Relaxed point defects in ThGe (P63/mmc)

Each is one defect in a periodic cell, named by the atoms that it adds and removes. Nearby atoms may have rearranged, and its site needn't be the most stable one. Unless it was free, the lattice is the bulk crystal's, which may come from another functional.

One Th vacancy (Ge28Th27), relaxed in r2SCAN:
55
Lattice="8.66 7.4998 0 2.165 -11.2497 0 0 0 -13.8588" pbc="T T T"
Th 6.495 3.75 -13.824
Ge 2.165 -8.75 -12.183
Ge 4.355 -5.002 -12.194
Ge 2.151 -1.271 -12.194
Ge 6.484 -1.227 -12.194
Ge 8.677 -4.967 -12.137
Ge 4.293 2.498 -12.137
Ge 8.68 2.468 -12.137
Th 2.214 -6.263 -10.394
Th 6.487 -6.24 -10.394
Th 4.33 -2.5 -10.394
Th 8.647 -2.451 -10.394
Th 2.13 1.214 -10.394
Th 6.49 1.238 -10.394
Th 8.673 5.002 -10.394
Ge 8.677 -4.967 -8.651
Ge 4.293 2.498 -8.651
Ge 8.68 2.468 -8.651
Ge 2.165 -8.75 -8.605
Ge 4.355 -5.002 -8.594
Ge 2.151 -1.271 -8.594
Ge 6.484 -1.227 -8.594
Th 6.495 3.75 -6.964
Th 4.317 -7.513 -6.864
Th 2.17 -3.787 -6.902
Th 6.525 -3.727 -6.902
Th 10.82 -3.732 -6.864
Th 4.295 0.014 -6.902
Th 8.678 -0.005 -6.864
Ge 6.515 -6.25 -5.241
Ge 4.33 -2.5 -5.236
Ge 6.485 1.268 -5.241
Ge 8.65 4.982 -5.241
Ge 2.18 -6.301 -4.96
Ge 8.697 -2.462 -4.96
Ge 2.113 1.263 -4.96
Th 8.68 -5.061 -3.465
Th 4.417 -4.965 -3.465
Th 2.151 -1.343 -3.465
Th 6.421 -1.192 -3.465
Th 4.373 2.548 -3.465
Th 8.597 2.514 -3.465
Ge 2.18 -6.301 -1.969
Ge 8.697 -2.462 -1.969
Ge 2.113 1.263 -1.969
Ge 6.515 -6.25 -1.689
Ge 4.33 -2.5 -1.694
Ge 6.485 1.268 -1.689
Ge 8.65 4.982 -1.689
Th 4.317 -7.513 -0.066
Th 10.82 -3.732 -0.066
Th 8.678 -0.005 -0.066
Th 2.17 -3.787 -0.027
Th 6.525 -3.727 -0.027
Th 4.295 0.014 -0.027

One Ge vacancy (Ge27Th28), relaxed in r2SCAN:
55
Lattice="8.66 7.4998 0 2.165 -11.2497 0 0 0 -13.8588" pbc="T T T"
Th 6.495 3.75 -13.848
Ge 4.325 -5.019 -12.141
Ge 8.68 -4.978 -12.138
Ge 2.151 -1.236 -12.141
Ge 6.514 -1.245 -12.141
Ge 4.301 2.506 -12.138
Ge 8.669 2.471 -12.138
Th 2.164 -6.244 -10.377
Th 6.499 -6.238 -10.395
Th 4.33 -2.5 -10.393
Th 8.655 -2.504 -10.377
Th 2.17 1.248 -10.377
Th 6.483 1.248 -10.395
Th 8.668 4.99 -10.395
Ge 2.165 -8.75 -8.724
Ge 4.316 -5.004 -8.661
Ge 8.665 -4.984 -8.66
Ge 6.505 -1.26 -8.661
Ge 2.169 -1.236 -8.661
Ge 4.314 2.496 -8.66
Ge 8.672 2.488 -8.66
Th 2.167 -11.244 -6.923
Th 4.324 -7.501 -6.923
Th 6.495 -3.754 -6.932
Th 2.161 -3.748 -6.932
Th 4.334 0.003 -6.932
Th 8.664 -0.005 -6.923
Th 6.495 3.75 -6.941
Ge 6.495 -6.254 -5.217
Ge 2.163 -6.244 -5.2
Ge 4.33 -2.5 -5.2
Ge 8.656 -2.505 -5.2
Ge 2.171 1.249 -5.2
Ge 6.499 1.252 -5.217
Ge 8.657 5.002 -5.217
Th 2.165 -8.75 -3.466
Th 4.335 -5.008 -3.467
Th 8.65 -5.01 -3.466
Th 2.156 -1.25 -3.467
Th 6.5 -1.242 -3.467
Th 4.343 2.496 -3.466
Th 8.656 2.513 -3.466
Ge 2.161 -6.27 -1.703
Ge 6.491 -6.257 -1.695
Ge 4.33 -2.5 -1.729
Ge 8.679 -2.493 -1.703
Ge 6.503 1.25 -1.695
Ge 2.149 1.263 -1.703
Ge 8.656 5.007 -1.695
Th 4.359 -7.479 -0.029
Th 2.164 -3.758 0.001
Th 6.502 -3.747 0.001
Th 4.324 0.005 0.001
Th 8.627 0.014 -0.029
Th 8.664 7.464 -0.029
